Relaxed structures from a DFT study of Al(CH3)Cl adsorbed on Al/Ni-terminated NiAl(110)

They can include metastable forms and reference structures, such as a clean host or a free molecule. Learned potentials proposed many of the starting structures, and made any amorphous part.

A slab (Al33CClH3Ni32), relaxed in rev-vdW-DF2 with the first 32 atoms held:
70
Lattice="9.9787 0 0 -3.3262 9.408 0 0 0 25" pbc="T T F"
Ni 0 0 6
Al 2.495 0 6
Ni 4.989 0 6
Al 7.484 0 6
Al -0.832 2.352 6
Ni 1.663 2.352 6
Al 4.158 2.352 6
Ni 6.652 2.352 6
Ni -1.663 4.704 6
Al 0.832 4.704 6
Ni 3.326 4.704 6
Al 5.821 4.704 6
Al -2.495 7.056 6
Ni 0 7.056 6
Al 2.495 7.056 6
Ni 4.989 7.056 6
Al 0.832 1.176 8.037
Ni 3.326 1.176 8.037
Al 5.821 1.176 8.037
Ni 8.316 1.176 8.037
Ni 0 3.528 8.037
Al 2.495 3.528 8.037
Ni 4.989 3.528 8.037
Al 7.484 3.528 8.037
Al -0.832 5.88 8.037
Ni 1.663 5.88 8.037
Al 4.158 5.88 8.037
Ni 6.653 5.88 8.037
Ni -1.663 8.232 8.037
Al 0.832 8.232 8.037
Ni 3.326 8.232 8.037
Al 5.821 8.232 8.037
Ni 6.651 2.34 10.032
Ni 1.661 2.363 10.034
Al 4.152 2.352 10.037
Ni -1.652 4.709 10.032
Al -2.497 7.061 10.037
Ni 0.005 7.051 10.03
Al 2.492 7.058 10.035
Ni 1.669 9.405 10.03
Ni 6.641 9.407 10.034
Al 2.478 0.011 10.05
Al 9.144 2.354 10.068
Al 0.835 4.708 10.073
Ni 3.33 4.728 10.07
Al 5.832 4.696 10.061
Ni 4.968 7.044 10.07
Al 4.155 9.403 10.073
Ni 3.314 1.21 11.968
Ni 8.307 1.179 11.994
Ni -0.006 3.535 11.994
Ni 4.984 3.481 11.954
Ni 6.695 5.901 11.954
Ni 1.691 5.953 12.023
Ni -1.699 8.232 11.968
Ni 3.267 8.181 12.024
Al 0.76 8.283 12.085
Al 0.82 1.184 12.162
Al 5.819 1.153 12.175
Al 2.477 3.549 12.161
Al 7.48 3.531 12.157
Al -0.811 5.889 12.175
Al 5.795 8.241 12.161
Al 4.237 5.824 12.256
Al 2.452 7.084 14.076
Cl 4.219 5.837 14.777
H 0.646 8.361 15.411
C 1.517 7.738 15.667
H 1.167 6.89 16.276
H 2.2 8.34 16.288

A slab (Al33CClH3Ni32), relaxed in rev-vdW-DF2 with the first 32 atoms held:
70
Lattice="9.9787 0 0 -3.3262 9.408 0 0 0 25" pbc="T T F"
Ni 0 0 6
Al 2.495 0 6
Ni 4.989 0 6
Al 7.484 0 6
Al -0.832 2.352 6
Ni 1.663 2.352 6
Al 4.158 2.352 6
Ni 6.652 2.352 6
Ni -1.663 4.704 6
Al 0.832 4.704 6
Ni 3.326 4.704 6
Al 5.821 4.704 6
Al -2.495 7.056 6
Ni 0 7.056 6
Al 2.495 7.056 6
Ni 4.989 7.056 6
Al 0.832 1.176 8.037
Ni 3.326 1.176 8.037
Al 5.821 1.176 8.037
Ni 8.316 1.176 8.037
Ni 0 3.528 8.037
Al 2.495 3.528 8.037
Ni 4.989 3.528 8.037
Al 7.484 3.528 8.037
Al -0.832 5.88 8.037
Ni 1.663 5.88 8.037
Al 4.158 5.88 8.037
Ni 6.653 5.88 8.037
Ni -1.663 8.232 8.037
Al 0.832 8.232 8.037
Ni 3.326 8.232 8.037
Al 5.821 8.232 8.037
Ni 0.001 0.012 10.032
Al 2.5 0 10.037
Ni 1.657 2.355 10.03
Ni 6.664 2.353 10.034
Al 0.834 4.702 10.035
Ni 3.321 4.708 10.029
Al 5.823 4.699 10.037
Ni 4.978 7.051 10.032
Ni 1.666 9.396 10.034
Al 4.174 2.341 10.05
Al -0.829 2.356 10.072
Ni -1.642 4.716 10.07
Ni -0.004 7.032 10.07
Al 2.491 7.052 10.073
Al 7.473 7.064 10.061
Al 4.161 9.406 10.068
Ni 3.338 1.142 11.968
Ni 8.324 1.173 11.993
Ni 5.026 3.528 11.968
Ni 0.059 3.579 12.022
Ni 1.634 5.806 12.024
Ni 6.609 5.859 11.954
Ni 3.332 8.225 11.994
Ni -1.658 8.28 11.954
Al 2.566 3.478 12.085
Al 0.833 1.199 12.175
Al 5.832 1.168 12.162
Al 7.51 3.519 12.161
Al 4.136 5.87 12.175
Al 0.849 8.21 12.161
Al 5.824 8.229 12.157
Al -0.911 5.936 12.256
Al 0.87 4.671 14.076
Cl -0.895 5.922 14.777
H 2.667 3.378 15.407
C 1.804 4.011 15.665
H 1.117 3.42 16.292
H 2.168 4.858 16.269

A slab (Al33CClH3Ni32), relaxed in rev-vdW-DF2 with the first 32 atoms held:
70
Lattice="9.9787 0 0 -3.3262 9.408 0 0 0 25" pbc="T T F"
Ni 0 0 6
Al 2.495 0 6
Ni 4.989 0 6
Al 7.484 0 6
Al -0.832 2.352 6
Ni 1.663 2.352 6
Al 4.158 2.352 6
Ni 6.652 2.352 6
Ni -1.663 4.704 6
Al 0.832 4.704 6
Ni 3.326 4.704 6
Al 5.821 4.704 6
Al -2.495 7.056 6
Ni 0 7.056 6
Al 2.495 7.056 6
Ni 4.989 7.056 6
Al 0.832 1.176 8.037
Ni 3.326 1.176 8.037
Al 5.821 1.176 8.037
Ni 8.316 1.176 8.037
Ni 0 3.528 8.037
Al 2.495 3.528 8.037
Ni 4.989 3.528 8.037
Al 7.484 3.528 8.037
Al -0.832 5.88 8.037
Ni 1.663 5.88 8.037
Al 4.158 5.88 8.037
Ni 6.653 5.88 8.037
Ni -1.663 8.232 8.037
Al 0.832 8.232 8.037
Ni 3.326 8.232 8.037
Al 5.821 8.232 8.037
Ni 1.666 2.341 10.034
Al -0.826 2.352 10.037
Ni 6.654 2.364 10.032
Ni 3.338 4.705 10.034
Ni 8.31 4.707 10.03
Al -2.492 7.054 10.035
Ni -0.005 7.06 10.03
Al 2.497 7.051 10.037
Ni 1.652 9.403 10.032
Al 7.473 0.008 10.061
Al 4.161 2.35 10.068
Al 0.848 4.692 10.05
Al 5.824 4.708 10.073
Ni 5.011 7.068 10.07
Al -0.835 9.404 10.073
Ni 6.649 9.384 10.07
Ni 3.332 1.169 11.993
Ni 8.322 1.224 11.953
Ni 0.012 3.494 11.968
Ni 4.998 3.525 11.994
Ni 1.7 5.88 11.968
Ni 6.712 5.931 12.022
Ni -1.691 8.159 12.024
Ni 3.283 8.21 11.954
Al -0.76 5.829 12.085
Al 0.849 1.155 12.161
Al 5.825 1.173 12.157
Al 2.506 3.52 12.162
Al 7.486 3.551 12.175
Al 4.184 5.87 12.161
Al 0.811 8.222 12.175
Al 5.742 8.288 12.256
Al -2.453 7.025 14.076
Cl 5.761 8.276 14.775
H -0.653 5.743 15.416
C -1.529 6.359 15.669
H 7.763 5.746 16.276
H -1.189 7.201 16.293

A slab (Al33CClH3Ni32), relaxed in rev-vdW-DF2 with the first 32 atoms held:
70
Lattice="9.9787 0 0 -3.3262 9.408 0 0 0 25" pbc="T T F"
Ni 0 0 6
Al 2.495 0 6
Ni 4.989 0 6
Al 7.484 0 6
Al -0.832 2.352 6
Ni 1.663 2.352 6
Al 4.158 2.352 6
Ni 6.652 2.352 6
Ni -1.663 4.704 6
Al 0.832 4.704 6
Ni 3.326 4.704 6
Al 5.821 4.704 6
Al -2.495 7.056 6
Ni 0 7.056 6
Al 2.495 7.056 6
Ni 4.989 7.056 6
Al 0.832 1.176 8.037
Ni 3.326 1.176 8.037
Al 5.821 1.176 8.037
Ni 8.316 1.176 8.037
Ni 0 3.528 8.037
Al 2.495 3.528 8.037
Ni 4.989 3.528 8.037
Al 7.484 3.528 8.037
Al -0.832 5.88 8.037
Ni 1.663 5.88 8.037
Al 4.158 5.88 8.037
Ni 6.653 5.88 8.037
Ni -1.663 8.232 8.037
Al 0.832 8.232 8.037
Ni 3.326 8.232 8.037
Al 5.821 8.232 8.037
Ni 1.662 2.34 10.032
Ni 6.65 2.364 10.034
Al 9.142 2.352 10.037
Ni 3.338 4.709 10.032
Al 2.493 7.061 10.037
Ni 4.995 7.051 10.03
Al 7.482 7.058 10.036
Ni -3.321 9.405 10.03
Ni 1.651 9.407 10.034
Al 7.468 0.011 10.05
Al 4.154 2.354 10.068
Ni -1.659 4.728 10.069
Al 0.843 4.696 10.061
Al 5.824 4.708 10.073
Ni -0.022 7.044 10.069
Al -0.834 9.404 10.073
Ni 3.317 1.179 11.993
Ni 8.303 1.21 11.968
Ni -0.005 3.481 11.954
Ni 4.984 3.535 11.994
Ni 1.706 5.901 11.954
Ni 6.681 5.953 12.023
Ni -1.723 8.181 12.024
Ni 3.29 8.232 11.968
Al 5.75 8.283 12.085
Al 0.83 1.153 12.175
Al 5.809 1.184 12.162
Al 2.491 3.531 12.157
Al 7.467 3.549 12.16
Al 4.179 5.89 12.175
Al 0.805 8.241 12.161
Al -0.753 5.824 12.256
Al 7.441 7.085 14.075
Cl -0.775 5.833 14.777
H 5.631 8.356 15.411
C 6.505 7.738 15.666
H 6.16 6.887 16.275
H -2.793 8.343 16.286

A slab (Al33CClH3Ni32), relaxed in rev-vdW-DF2 with the first 32 atoms held:
70
Lattice="9.9787 0 0 -3.3262 9.408 0 0 0 25" pbc="T T F"
Ni 0 0 6
Al 2.495 0 6
Ni 4.989 0 6
Al 7.484 0 6
Al -0.832 2.352 6
Ni 1.663 2.352 6
Al 4.158 2.352 6
Ni 6.652 2.352 6
Ni -1.663 4.704 6
Al 0.832 4.704 6
Ni 3.326 4.704 6
Al 5.821 4.704 6
Al -2.495 7.056 6
Ni 0 7.056 6
Al 2.495 7.056 6
Ni 4.989 7.056 6
Al 0.832 1.176 8.037
Ni 3.326 1.176 8.037
Al 5.821 1.176 8.037
Ni 8.316 1.176 8.037
Ni 0 3.528 8.037
Al 2.495 3.528 8.037
Ni 4.989 3.528 8.037
Al 7.484 3.528 8.037
Al -0.832 5.88 8.037
Ni 1.663 5.88 8.037
Al 4.158 5.88 8.037
Ni 6.653 5.88 8.037
Ni -1.663 8.232 8.037
Al 0.832 8.232 8.037
Ni 3.326 8.232 8.037
Al 5.821 8.232 8.037
Ni 5 0.005 10.032
Ni 6.657 2.348 10.029
Al 4.155 2.357 10.037
Al 9.144 2.354 10.035
Ni -1.657 4.701 10.029
Ni 3.314 4.703 10.034
Ni -0.001 7.044 10.032
Ni 4.987 7.068 10.034
Al 7.478 7.057 10.037
Ni 0.004 0.025 10.069
Al 7.487 0.004 10.073
Ni 1.641 2.34 10.07
Al 0.829 4.7 10.073
Al 5.804 4.716 10.05
Al 2.491 7.059 10.068
Al -0.821 9.4 10.061
Ni 3.368 1.197 11.954
Ni 8.344 1.249 12.023
Ni -0.06 3.477 12.023
Ni 4.953 3.528 11.968
Ni 1.654 5.883 11.993
Ni 6.64 5.915 11.968
Ni -1.669 8.185 11.954
Ni 3.32 8.239 11.993
Al 7.412 3.579 12.084
Al 5.841 1.186 12.175
Al 2.468 3.537 12.161
Al -0.834 5.857 12.175
Al 4.146 5.888 12.162
Al 0.828 8.235 12.157
Al 5.803 8.254 12.161
Al 0.91 1.12 12.257
Al 9.103 2.382 14.075
Cl 0.891 1.134 14.777
H 7.299 3.668 15.402
C 8.168 3.044 15.663
H 7.814 2.2 16.276
H -1.128 3.648 16.282
